Relaxed structures from a DFT study of H2 adsorbed on Rh(111) precovered with 2.5 (Cp) per nm²

They can include metastable forms and reference structures, such as a clean host or a free molecule. Learned potentials proposed many of the starting structures, and made any amorphous part.

A slab (C20H22Rh100), relaxed in rev-vdW-DF2 with the first 50 atoms held:
142
Lattice="13.4753 0 0 -6.7377 11.67 0 0 0 22.5" pbc="T T F"
Rh 0 1.556 6
Rh 2.695 1.556 6
Rh 5.39 1.556 6
Rh 8.085 1.556 6
Rh 10.78 1.556 6
Rh -1.347 3.89 6
Rh 1.348 3.89 6
Rh 4.043 3.89 6
Rh 6.738 3.89 6
Rh 9.433 3.89 6
Rh -2.695 6.224 6
Rh 0 6.224 6
Rh 2.695 6.224 6
Rh 5.39 6.224 6
Rh 8.085 6.224 6
Rh -4.043 8.558 6
Rh -1.347 8.558 6
Rh 1.348 8.558 6
Rh 4.043 8.558 6
Rh 6.738 8.558 6
Rh -5.39 10.892 6
Rh -2.695 10.892 6
Rh 0 10.892 6
Rh 2.695 10.892 6
Rh 5.39 10.892 6
Rh 1.348 0.778 8.2
Rh 4.043 0.778 8.2
Rh 6.738 0.778 8.2
Rh 9.433 0.778 8.2
Rh 12.128 0.778 8.2
Rh 0 3.112 8.2
Rh 2.695 3.112 8.2
Rh 5.39 3.112 8.2
Rh 8.085 3.112 8.2
Rh 10.78 3.112 8.2
Rh -1.347 5.446 8.2
Rh 1.348 5.446 8.2
Rh 4.043 5.446 8.2
Rh 6.738 5.446 8.2
Rh 9.433 5.446 8.2
Rh -2.695 7.78 8.2
Rh 0 7.78 8.2
Rh 2.695 7.78 8.2
Rh 5.39 7.78 8.2
Rh 8.085 7.78 8.2
Rh -4.043 10.114 8.2
Rh -1.347 10.114 8.2
Rh 1.348 10.114 8.2
Rh 4.043 10.114 8.2
Rh 6.738 10.114 8.2
Rh 0.007 0.007 10.386
Rh 5.395 0.002 10.408
Rh 10.779 -0.001 10.368
Rh -1.347 2.335 10.369
Rh 1.335 2.326 10.374
Rh 4.043 2.332 10.38
Rh 6.724 2.332 10.372
Rh 9.431 2.325 10.36
Rh -2.685 4.668 10.37
Rh -0.009 4.669 10.374
Rh 2.699 4.657 10.393
Rh 5.387 4.662 10.369
Rh 8.084 4.671 10.365
Rh -4.042 7.017 10.371
Rh -1.346 7.012 10.357
Rh 1.35 7.002 10.385
Rh 4.035 6.996 10.354
Rh 6.731 7.014 10.37
Rh -5.388 9.337 10.372
Rh -2.694 9.333 10.387
Rh -0.002 9.335 10.372
Rh 2.681 9.329 10.372
Rh 5.396 9.333 10.375
Rh -4.045 11.663 10.364
Rh 1.329 11.663 10.366
Rh 2.667 1.541 12.509
Rh 8.098 1.559 12.502
Rh 1.34 3.887 12.498
Rh 9.405 3.906 12.499
Rh -2.693 6.229 12.509
Rh -0.029 6.21 12.502
Rh 5.392 6.248 12.502
Rh 8.079 6.201 12.497
Rh 4.048 8.56 12.509
Rh -2.706 10.903 12.495
Rh 2.706 10.907 12.502
Rh 5.357 10.876 12.494
Rh 10.746 1.558 12.595
Rh 6.751 3.897 12.586
Rh 2.688 6.223 12.633
Rh -1.352 8.545 12.599
Rh -5.394 10.895 12.6
Rh -0.015 1.552 12.703
Rh 5.376 1.553 12.706
Rh -1.369 3.914 12.707
Rh 4.036 3.9 12.684
Rh -4.039 8.548 12.697
Rh 6.716 8.549 12.704
Rh 1.352 8.552 12.677
Rh 0.002 10.893 12.706
H 2.401 5.905 14.233
H 3.074 6.62 14.196
C 11.188 1.885 14.632
C 6.268 3.606 14.628
C -0.838 8.833 14.637
C -5.433 10.312 14.639
C 12.53 1.273 14.69
C 4.614 1.902 14.726
C 6.031 2.148 14.698
C 0.05 2.309 14.736
C 3.927 3.209 14.721
C 11.407 3.347 14.698
C -0.655 3.609 14.739
C 4.935 4.231 14.681
C 7.354 8.036 14.727
C -4.645 8.068 14.726
C 0.502 8.218 14.681
C 1.502 9.249 14.716
C -4.238 9.447 14.693
C 6.88 9.394 14.701
C -0.609 10.296 14.701
C 0.808 10.549 14.721
H 4.787 5.253 15.035
H 0.656 7.199 15.037
H 12.679 0.264 15.07
H 4.142 1.012 15.146
H 6.781 1.465 15.097
H 2.931 3.349 15.145
H 10.645 4.035 15.068
H -0.206 4.516 15.147
H -4.045 7.25 15.129
H 6.79 7.193 15.127
H 2.513 9.128 15.111
H 5.904 9.698 15.085
H -3.286 9.812 15.076
H -1.348 10.98 15.117
H 1.278 11.445 15.129
H 10.358 1.432 15.185
H 1.045 2.183 15.166
H 7.107 4.052 15.173
H -1.648 8.373 15.214
H -5.437 11.245 15.214

A slab (C20H22Rh100), relaxed in rev-vdW-DF2 with the first 50 atoms held:
142
Lattice="13.4753 0 0 -6.7377 11.67 0 0 0 22.5" pbc="T T F"
Rh 0 1.556 6
Rh 2.695 1.556 6
Rh 5.39 1.556 6
Rh 8.085 1.556 6
Rh 10.78 1.556 6
Rh -1.347 3.89 6
Rh 1.348 3.89 6
Rh 4.043 3.89 6
Rh 6.738 3.89 6
Rh 9.433 3.89 6
Rh -2.695 6.224 6
Rh 0 6.224 6
Rh 2.695 6.224 6
Rh 5.39 6.224 6
Rh 8.085 6.224 6
Rh -4.043 8.558 6
Rh -1.347 8.558 6
Rh 1.348 8.558 6
Rh 4.043 8.558 6
Rh 6.738 8.558 6
Rh -5.39 10.892 6
Rh -2.695 10.892 6
Rh 0 10.892 6
Rh 2.695 10.892 6
Rh 5.39 10.892 6
Rh 1.348 0.778 8.2
Rh 4.043 0.778 8.2
Rh 6.738 0.778 8.2
Rh 9.433 0.778 8.2
Rh 12.128 0.778 8.2
Rh 0 3.112 8.2
Rh 2.695 3.112 8.2
Rh 5.39 3.112 8.2
Rh 8.085 3.112 8.2
Rh 10.78 3.112 8.2
Rh -1.347 5.446 8.2
Rh 1.348 5.446 8.2
Rh 4.043 5.446 8.2
Rh 6.738 5.446 8.2
Rh 9.433 5.446 8.2
Rh -2.695 7.78 8.2
Rh 0 7.78 8.2
Rh 2.695 7.78 8.2
Rh 5.39 7.78 8.2
Rh 8.085 7.78 8.2
Rh -4.043 10.114 8.2
Rh -1.347 10.114 8.2
Rh 1.348 10.114 8.2
Rh 4.043 10.114 8.2
Rh 6.738 10.114 8.2
Rh 5.386 0.001 10.344
Rh 0.009 0 10.369
Rh 2.683 0.001 10.376
Rh 8.083 0.013 10.366
Rh 10.787 0.01 10.377
Rh 1.345 2.326 10.372
Rh 4.026 2.333 10.39
Rh 6.748 2.335 10.371
Rh 9.438 2.332 10.372
Rh 12.125 2.327 10.387
Rh -0.003 4.676 10.383
Rh 2.7 4.661 10.356
Rh 5.391 4.668 10.388
Rh 8.086 4.667 10.376
Rh 10.774 4.662 10.362
Rh -1.343 7.001 10.376
Rh 1.344 7 10.376
Rh 4.057 6.988 10.369
Rh 6.737 7.003 10.372
Rh 9.424 6.997 10.361
Rh -2.691 9.325 10.374
Rh -0.001 9.327 10.371
Rh 2.695 9.336 10.37
Rh 5.402 9.333 10.366
Rh 8.072 9.345 10.406
Rh 5.4 1.532 12.507
Rh -1.329 3.892 12.499
Rh 1.332 3.911 12.506
Rh 6.733 3.871 12.491
Rh -2.719 6.21 12.512
Rh 2.696 6.222 12.503
Rh -4.03 8.557 12.49
Rh 4.015 8.569 12.499
Rh -2.67 10.887 12.501
Rh -0.013 10.911 12.506
Rh 2.689 10.866 12.5
Rh 5.374 10.883 12.5
Rh 0.002 1.55 12.588
Rh 4.044 3.885 12.643
Rh 9.431 3.897 12.595
Rh 8.1 6.232 12.595
Rh 1.353 8.564 12.594
Rh 8.068 1.54 12.709
Rh 2.705 1.564 12.685
Rh 10.786 1.55 12.69
Rh -0.006 6.203 12.71
Rh 5.387 6.217 12.683
Rh -1.366 8.57 12.705
Rh 6.726 8.562 12.707
Rh -5.378 10.883 12.699
H 4.363 3.561 14.229
H 3.66 4.272 14.203
C 0.499 1.242 14.634
C 9.385 3.329 14.633
C 7.607 6.54 14.633
C 0.847 8.278 14.635
C 2.841 0.849 14.716
C 8.726 1.046 14.731
C 10.204 1.096 14.725
C 1.831 1.869 14.688
C 8.235 2.398 14.703
C 10.592 2.481 14.681
C 6.28 5.895 14.679
C -0.745 6.514 14.732
C 0.661 6.812 14.701
C 5.259 6.905 14.723
C -1.479 7.797 14.731
C 7.348 7.995 14.701
C 5.927 8.219 14.727
C -0.511 8.86 14.699
C -4.583 11.212 14.714
C -6 11.454 14.699
H 1.973 2.889 15.049
H 11.545 2.87 15.039
H 6.144 4.874 15.038
H 8.174 0.197 15.138
H 10.813 0.29 15.138
H 3.847 0.978 15.119
H 7.262 2.696 15.095
H -1.173 5.6 15.148
H 1.436 6.141 15.078
H 4.257 6.763 15.133
H -2.485 7.89 15.143
H 8.083 8.686 15.113
H 5.436 9.107 15.128
H -0.698 9.87 15.067
H -4.103 10.319 15.117
H 6.733 10.768 15.106
H -0.322 1.675 15.215
H 9.367 4.262 15.205
H 8.438 6.121 15.211
H 1.671 8.751 15.182

A slab (C20H22Rh100), relaxed in rev-vdW-DF2 with the first 50 atoms held:
142
Lattice="13.4753 0 0 -6.7377 11.67 0 0 0 22.5" pbc="T T F"
Rh 0 1.556 6
Rh 2.695 1.556 6
Rh 5.39 1.556 6
Rh 8.085 1.556 6
Rh 10.78 1.556 6
Rh -1.347 3.89 6
Rh 1.348 3.89 6
Rh 4.043 3.89 6
Rh 6.738 3.89 6
Rh 9.433 3.89 6
Rh -2.695 6.224 6
Rh 0 6.224 6
Rh 2.695 6.224 6
Rh 5.39 6.224 6
Rh 8.085 6.224 6
Rh -4.043 8.558 6
Rh -1.347 8.558 6
Rh 1.348 8.558 6
Rh 4.043 8.558 6
Rh 6.738 8.558 6
Rh -5.39 10.892 6
Rh -2.695 10.892 6
Rh 0 10.892 6
Rh 2.695 10.892 6
Rh 5.39 10.892 6
Rh 1.348 0.778 8.2
Rh 4.043 0.778 8.2
Rh 6.738 0.778 8.2
Rh 9.433 0.778 8.2
Rh 12.128 0.778 8.2
Rh 0 3.112 8.2
Rh 2.695 3.112 8.2
Rh 5.39 3.112 8.2
Rh 8.085 3.112 8.2
Rh 10.78 3.112 8.2
Rh -1.347 5.446 8.2
Rh 1.348 5.446 8.2
Rh 4.043 5.446 8.2
Rh 6.738 5.446 8.2
Rh 9.433 5.446 8.2
Rh -2.695 7.78 8.2
Rh 0 7.78 8.2
Rh 2.695 7.78 8.2
Rh 5.39 7.78 8.2
Rh 8.085 7.78 8.2
Rh -4.043 10.114 8.2
Rh -1.347 10.114 8.2
Rh 1.348 10.114 8.2
Rh 4.043 10.114 8.2
Rh 6.738 10.114 8.2
Rh -0.001 9.335 10.347
Rh 2.695 -0.001 10.368
Rh 8.092 0.007 10.371
Rh 10.776 0.004 10.376
Rh -1.348 2.334 10.376
Rh 1.359 2.334 10.372
Rh 4.035 2.337 10.372
Rh 6.747 2.332 10.385
Rh 9.435 2.336 10.375
Rh -2.694 4.674 10.373
Rh -0.01 4.67 10.373
Rh 2.692 4.677 10.355
Rh 5.389 4.682 10.373
Rh 8.088 4.685 10.368
Rh -1.349 6.992 10.376
Rh 1.34 6.994 10.386
Rh 4.045 6.998 10.38
Rh 6.742 7.003 10.373
Rh 9.433 6.996 10.408
Rh -2.704 9.342 10.373
Rh 2.702 9.345 10.378
Rh 5.397 9.329 10.356
Rh 8.084 9.333 10.379
Rh -6.733 11.667 10.359
Rh -1.361 11.662 10.37
Rh -0.022 1.57 12.495
Rh 5.398 1.574 12.497
Rh 1.362 3.874 12.503
Rh 4.035 3.885 12.51
Rh 6.728 3.874 12.503
Rh 9.417 3.901 12.5
Rh -4.03 8.56 12.495
Rh -1.334 8.589 12.506
Rh 1.343 8.575 12.506
Rh 4.031 8.585 12.498
Rh -0.017 10.875 12.502
Rh 5.407 10.888 12.505
Rh 10.786 1.555 12.587
Rh -1.349 3.884 12.583
Rh 2.698 6.229 12.626
Rh 6.73 8.576 12.598
Rh -5.414 10.906 12.6
Rh 2.694 1.578 12.702
Rh 8.07 1.574 12.708
Rh -2.692 6.236 12.71
Rh 0.011 6.23 12.68
Rh 5.381 6.227 12.681
Rh 8.077 6.224 12.713
Rh -2.694 10.885 12.702
Rh 2.689 10.871 12.701
H 2.821 5.767 14.225
H 2.566 6.693 14.223
C 10.312 1.237 14.63
C -1.33 4.452 14.627
C 6.732 8.009 14.636
C -4.951 11.236 14.636
C 7.977 0.801 14.729
C 2.027 1.025 14.699
C 3.443 1.268 14.729
C 8.966 1.844 14.693
C -0.132 5.311 14.678
C -2.487 5.37 14.7
C 7.378 5.723 14.73
C 5.904 5.782 14.724
C -2.008 6.726 14.723
C -0.532 6.689 14.718
C 7.878 7.073 14.704
C 5.523 7.167 14.681
C -3.616 10.604 14.692
C 1.951 11.175 14.728
C 3.362 11.446 14.695
C -2.607 11.629 14.729
H 0.83 4.937 15.032
H 4.564 7.553 15.031
H 1.276 1.721 15.079
H 3.909 2.172 15.126
H 8.798 2.85 15.079
H 5.289 4.976 15.129
H 10.028 5.056 15.107
H 8.839 7.371 15.121
H 0.072 7.502 15.125
H -3.467 9.594 15.076
H 1.506 10.265 15.133
H 4.127 10.762 15.068
H 6.982 0.924 15.157
H 11.142 1.682 15.191
H -1.339 3.513 15.191
H 7.909 4.871 15.155
H -2.551 7.569 15.153
H 6.756 8.941 15.21
H -5.784 10.81 15.205
H -1.614 11.488 15.156

A slab (C20H22Rh100), relaxed in rev-vdW-DF2 with the first 50 atoms held:
142
Lattice="13.4753 0 0 -6.7377 11.67 0 0 0 22.5" pbc="T T F"
Rh 0 1.556 6
Rh 2.695 1.556 6
Rh 5.39 1.556 6
Rh 8.085 1.556 6
Rh 10.78 1.556 6
Rh -1.347 3.89 6
Rh 1.348 3.89 6
Rh 4.043 3.89 6
Rh 6.738 3.89 6
Rh 9.433 3.89 6
Rh -2.695 6.224 6
Rh 0 6.224 6
Rh 2.695 6.224 6
Rh 5.39 6.224 6
Rh 8.085 6.224 6
Rh -4.043 8.558 6
Rh -1.347 8.558 6
Rh 1.348 8.558 6
Rh 4.043 8.558 6
Rh 6.738 8.558 6
Rh -5.39 10.892 6
Rh -2.695 10.892 6
Rh 0 10.892 6
Rh 2.695 10.892 6
Rh 5.39 10.892 6
Rh 1.348 0.778 8.2
Rh 4.043 0.778 8.2
Rh 6.738 0.778 8.2
Rh 9.433 0.778 8.2
Rh 12.128 0.778 8.2
Rh 0 3.112 8.2
Rh 2.695 3.112 8.2
Rh 5.39 3.112 8.2
Rh 8.085 3.112 8.2
Rh 10.78 3.112 8.2
Rh -1.347 5.446 8.2
Rh 1.348 5.446 8.2
Rh 4.043 5.446 8.2
Rh 6.738 5.446 8.2
Rh 9.433 5.446 8.2
Rh -2.695 7.78 8.2
Rh 0 7.78 8.2
Rh 2.695 7.78 8.2
Rh 5.39 7.78 8.2
Rh 8.085 7.78 8.2
Rh -4.043 10.114 8.2
Rh -1.347 10.114 8.2
Rh 1.348 10.114 8.2
Rh 4.043 10.114 8.2
Rh 6.738 10.114 8.2
Rh 6.734 11.668 10.348
Rh 2.694 0.008 10.371
Rh 5.391 0.019 10.37
Rh 8.082 0.009 10.362
Rh 10.779 0.01 10.38
Rh 1.355 2.327 10.369
Rh 4.044 2.333 10.373
Rh 6.734 2.336 10.389
Rh 9.431 2.333 10.373
Rh 12.117 2.333 10.369
Rh -0.004 4.677 10.383
Rh 2.704 4.663 10.356
Rh 5.391 4.67 10.395
Rh 8.083 4.664 10.386
Rh 10.759 4.663 10.371
Rh -1.344 7.002 10.374
Rh 1.344 7.001 10.374
Rh 4.058 6.989 10.371
Rh 6.736 7.001 10.373
Rh 9.426 6.995 10.358
Rh -2.684 9.333 10.382
Rh -0.004 9.335 10.372
Rh 2.695 9.333 10.373
Rh 5.399 9.328 10.375
Rh 8.076 9.334 10.371
Rh -0.005 1.566 12.535
Rh -1.333 3.893 12.497
Rh 1.322 3.891 12.499
Rh 6.73 3.89 12.49
Rh -2.717 6.223 12.505
Rh 2.702 6.208 12.503
Rh 4.012 8.538 12.515
Rh -4.034 8.581 12.497
Rh -5.388 10.889 12.538
Rh -2.704 10.875 12.501
Rh 0 10.906 12.507
Rh 2.662 10.876 12.522
Rh 8.086 1.534 12.597
Rh 4.016 3.896 12.604
Rh 8.098 6.237 12.587
Rh 1.338 8.557 12.587
Rh 5.398 10.902 12.558
Rh 5.384 1.548 12.71
Rh 2.673 1.556 12.687
Rh 10.784 1.562 12.695
Rh 9.429 3.898 12.7
Rh 0.004 6.198 12.701
Rh 5.382 6.225 12.717
Rh -1.369 8.567 12.712
Rh 6.753 8.568 12.691
H 4.009 10.11 13.501
H 0.01 0.013 13.556
C 8.611 1.782 14.639
C 3.968 3.318 14.64
C 7.642 6.53 14.632
C 0.857 8.281 14.631
C 3.244 1.055 14.722
C 4.72 1.063 14.729
C 9.993 1.259 14.705
C 2.795 2.42 14.692
C 5.153 2.433 14.701
C 10.915 2.358 14.729
C 8.74 3.253 14.688
C 10.132 3.61 14.726
C 6.269 5.975 14.701
C -0.697 6.487 14.727
C 0.702 6.814 14.691
C 5.323 7.058 14.741
C -1.459 7.754 14.732
C 7.482 7.997 14.69
C 6.086 8.321 14.738
C -0.512 8.836 14.702
H 1.818 2.751 15.05
H 8.276 8.662 15.036
H 2.658 0.218 15.106
H 10.222 0.261 15.077
H 11.935 2.302 15.112
H 6.107 2.765 15.108
H 7.949 3.895 15.074
H 6.061 4.987 15.109
H 1.493 6.155 15.055
H 5.68 9.255 15.126
H -0.713 9.834 15.093
H 5.304 0.245 15.155
H 7.822 1.276 15.206
H 3.949 4.252 15.214
H 10.511 4.54 15.151
H -1.091 5.563 15.152
H 8.453 6.06 15.2
H 4.317 6.988 15.159
H -2.465 7.829 15.15
H 1.676 8.773 15.168

A slab (C20H22Rh100), relaxed in rev-vdW-DF2 with the first 50 atoms held:
142
Lattice="13.4753 0 0 -6.7377 11.67 0 0 0 22.5" pbc="T T F"
Rh 0 1.556 6
Rh 2.695 1.556 6
Rh 5.39 1.556 6
Rh 8.085 1.556 6
Rh 10.78 1.556 6
Rh -1.347 3.89 6
Rh 1.348 3.89 6
Rh 4.043 3.89 6
Rh 6.738 3.89 6
Rh 9.433 3.89 6
Rh -2.695 6.224 6
Rh 0 6.224 6
Rh 2.695 6.224 6
Rh 5.39 6.224 6
Rh 8.085 6.224 6
Rh -4.043 8.558 6
Rh -1.347 8.558 6
Rh 1.348 8.558 6
Rh 4.043 8.558 6
Rh 6.738 8.558 6
Rh -5.39 10.892 6
Rh -2.695 10.892 6
Rh 0 10.892 6
Rh 2.695 10.892 6
Rh 5.39 10.892 6
Rh 1.348 0.778 8.2
Rh 4.043 0.778 8.2
Rh 6.738 0.778 8.2
Rh 9.433 0.778 8.2
Rh 12.128 0.778 8.2
Rh 0 3.112 8.2
Rh 2.695 3.112 8.2
Rh 5.39 3.112 8.2
Rh 8.085 3.112 8.2
Rh 10.78 3.112 8.2
Rh -1.347 5.446 8.2
Rh 1.348 5.446 8.2
Rh 4.043 5.446 8.2
Rh 6.738 5.446 8.2
Rh 9.433 5.446 8.2
Rh -2.695 7.78 8.2
Rh 0 7.78 8.2
Rh 2.695 7.78 8.2
Rh 5.39 7.78 8.2
Rh 8.085 7.78 8.2
Rh -4.043 10.114 8.2
Rh -1.347 10.114 8.2
Rh 1.348 10.114 8.2
Rh 4.043 10.114 8.2
Rh 6.738 10.114 8.2
Rh 10.78 0 10.339
Rh 0.002 0.008 10.372
Rh 2.696 0.019 10.372
Rh 5.383 0.009 10.361
Rh 8.082 0.01 10.372
Rh -1.339 2.329 10.367
Rh 1.35 2.334 10.375
Rh 4.039 2.337 10.391
Rh 6.736 2.334 10.373
Rh 9.42 2.334 10.37
Rh -2.7 4.677 10.386
Rh 0.01 4.663 10.357
Rh 2.697 4.669 10.395
Rh 5.388 4.663 10.391
Rh 8.064 4.664 10.373
Rh -4.04 7.002 10.377
Rh -1.352 7.002 10.374
Rh 1.362 6.986 10.371
Rh 4.042 6.999 10.375
Rh 6.731 6.993 10.361
Rh -5.379 9.333 10.384
Rh -2.698 9.334 10.374
Rh 0.001 9.335 10.367
Rh 2.703 9.327 10.367
Rh 5.383 9.331 10.371
Rh 10.775 1.534 12.507
Rh -1.375 3.888 12.501
Rh 4.037 3.89 12.493
Rh 9.447 3.889 12.5
Rh 0.008 6.21 12.504
Rh 8.061 6.222 12.51
Rh 1.324 8.571 12.497
Rh 6.745 8.582 12.501
Rh -5.399 10.874 12.504
Rh -2.691 10.907 12.511
Rh 0.001 10.863 12.502
Rh 2.707 10.902 12.507
Rh 5.367 10.903 12.511
Rh 5.391 1.53 12.596
Rh 1.319 3.894 12.603
Rh 5.4 6.245 12.6
Rh -1.338 8.568 12.589
Rh -0.038 1.543 12.695
Rh 2.687 1.546 12.711
Rh 8.102 1.532 12.694
Rh 6.74 3.892 12.708
Rh -2.69 6.199 12.701
Rh 2.683 6.231 12.712
Rh -4.061 8.567 12.712
Rh 4.046 8.593 12.694
C 5.911 1.772 14.634
C 1.264 3.317 14.64
C 4.917 6.578 14.638
C -1.825 8.286 14.63
C 0.54 1.054 14.728
C 2.017 1.062 14.732
C 7.279 1.213 14.693
C 8.23 2.291 14.728
C 0.091 2.419 14.694
C 2.45 2.433 14.702
C 6.074 3.24 14.694
C 7.475 3.561 14.729
C 3.556 5.997 14.701
C -3.382 6.494 14.729
C -1.983 6.819 14.688
C 2.587 7.06 14.73
C -4.142 7.763 14.734
C 4.729 8.044 14.693
C 3.323 8.341 14.726
C -3.193 8.843 14.7
H -0.043 0.219 15.12
H 7.483 0.204 15.059
H 9.244 2.21 15.121
H -0.884 2.752 15.056
H 3.404 2.767 15.107
H 5.301 3.897 15.093
H 3.367 5.004 15.106
H -1.193 6.158 15.053
H 1.581 6.97 15.144
H 5.505 8.72 15.058
H 2.892 9.265 15.115
H -3.392 9.843 15.086
H 2.601 0.246 15.159
H 5.109 1.282 15.198
H 1.246 4.252 15.213
H 7.877 4.48 15.159
H 9.698 5.572 15.156
H 5.733 6.124 15.215
H 8.329 7.84 15.153
H -1.007 8.773 15.173
H -1.331 11.255 17.025
H -1.662 10.581 17.059

A slab (C20H22Rh100), relaxed in rev-vdW-DF2 with the first 50 atoms held:
142
Lattice="13.4753 0 0 -6.7377 11.67 0 0 0 25" pbc="T T F"
Rh 0 1.556 6
Rh 2.695 1.556 6
Rh 5.39 1.556 6
Rh 8.085 1.556 6
Rh 10.78 1.556 6
Rh -1.347 3.89 6
Rh 1.348 3.89 6
Rh 4.043 3.89 6
Rh 6.738 3.89 6
Rh 9.433 3.89 6
Rh -2.695 6.224 6
Rh 0 6.224 6
Rh 2.695 6.224 6
Rh 5.39 6.224 6
Rh 8.085 6.224 6
Rh -4.043 8.558 6
Rh -1.347 8.558 6
Rh 1.348 8.558 6
Rh 4.043 8.558 6
Rh 6.738 8.558 6
Rh -5.39 10.892 6
Rh -2.695 10.892 6
Rh 0 10.892 6
Rh 2.695 10.892 6
Rh 5.39 10.892 6
Rh 1.348 0.778 8.2
Rh 4.043 0.778 8.2
Rh 6.738 0.778 8.2
Rh 9.433 0.778 8.2
Rh 12.128 0.778 8.2
Rh 0 3.112 8.2
Rh 2.695 3.112 8.2
Rh 5.39 3.112 8.2
Rh 8.085 3.112 8.2
Rh 10.78 3.112 8.2
Rh -1.347 5.446 8.2
Rh 1.348 5.446 8.2
Rh 4.043 5.446 8.2
Rh 6.738 5.446 8.2
Rh 9.433 5.446 8.2
Rh -2.695 7.78 8.2
Rh 0 7.78 8.2
Rh 2.695 7.78 8.2
Rh 5.39 7.78 8.2
Rh 8.085 7.78 8.2
Rh -4.043 10.114 8.2
Rh -1.347 10.114 8.2
Rh 1.348 10.114 8.2
Rh 4.043 10.114 8.2
Rh 6.738 10.114 8.2
Rh 4.041 2.335 10.34
Rh 1.334 2.345 10.375
Rh 6.744 2.343 10.378
Rh 9.435 2.335 10.382
Rh 12.116 2.334 10.365
Rh 0.003 4.67 10.382
Rh 2.684 4.674 10.372
Rh 5.401 4.66 10.368
Rh 8.086 4.67 10.375
Rh 10.772 4.672 10.367
Rh -1.341 7.005 10.413
Rh 1.339 6.996 10.376
Rh 4.043 7.003 10.372
Rh 6.751 6.996 10.371
Rh 9.429 7.005 10.396
Rh -5.381 9.33 10.358
Rh -2.696 9.33 10.376
Rh -0.015 9.326 10.37
Rh 2.685 9.345 10.373
Rh 5.39 9.341 10.375
Rh -4.036 11.664 10.364
Rh -1.357 11.661 10.369
Rh 1.352 11.663 10.382
Rh 4.042 11.668 10.372
Rh 6.729 11.658 10.378
Rh 8.05 1.538 12.504
Rh 0.016 1.553 12.504
Rh 2.695 1.562 12.505
Rh 5.364 1.568 12.512
Rh -1.375 3.871 12.52
Rh 4.05 3.867 12.506
Rh -2.694 6.215 12.501
Rh 5.364 6.237 12.503
Rh 4.034 8.531 12.509
Rh 1.34 8.569 12.51
Rh 6.744 8.565 12.51
Rh -5.408 10.903 12.508
Rh 0 10.9 12.51
Rh 10.787 1.558 12.605
Rh 9.433 3.883 12.601
Rh 2.703 6.229 12.596
Rh -4.06 8.574 12.607
Rh 1.356 3.854 12.694
Rh 6.713 3.872 12.7
Rh -0.011 6.216 12.713
Rh 8.076 6.238 12.702
Rh -1.354 8.57 12.718
Rh -2.715 10.934 12.68
Rh 2.673 10.885 12.703
Rh 5.405 10.879 12.696
C 10.802 0.965 14.642
C 8.904 4.147 14.638
C 2.205 5.912 14.636
C -3.563 8.907 14.643
C 9.611 0.086 14.7
C 11.973 0.063 14.699
C 7.534 3.586 14.697
C 0.665 4.103 14.725
C 2.06 4.442 14.689
C 6.585 4.666 14.728
C -0.106 5.364 14.729
C 8.74 5.615 14.695
C 7.338 5.937 14.728
C 0.831 6.456 14.71
C -2.178 8.378 14.716
C -1.255 9.482 14.73
C -3.432 10.378 14.682
C 3.302 10.383 14.724
C 4.781 10.37 14.722
C -2.04 10.732 14.718
H 2.858 3.785 15.04
H -4.237 11.028 15.028
H 5.089 0.004 15.104
H 8.65 0.429 15.089
H 12.943 0.39 15.079
H 7.326 2.586 15.081
H 0.266 3.175 15.135
H 5.573 4.589 15.127
H -1.112 5.413 15.149
H 9.524 6.262 15.087
H 6.922 6.86 15.135
H -1.952 7.401 15.145
H 0.625 7.446 15.117
H -0.246 9.445 15.143
H 5.356 9.53 15.116
H 2.717 9.558 15.134
H 10.82 1.896 15.22
H 9.706 3.68 15.221
H 3.017 6.4 15.188
H -4.364 8.432 15.222
H 1.822 1.173 16.757
H 2.126 1.859 16.762
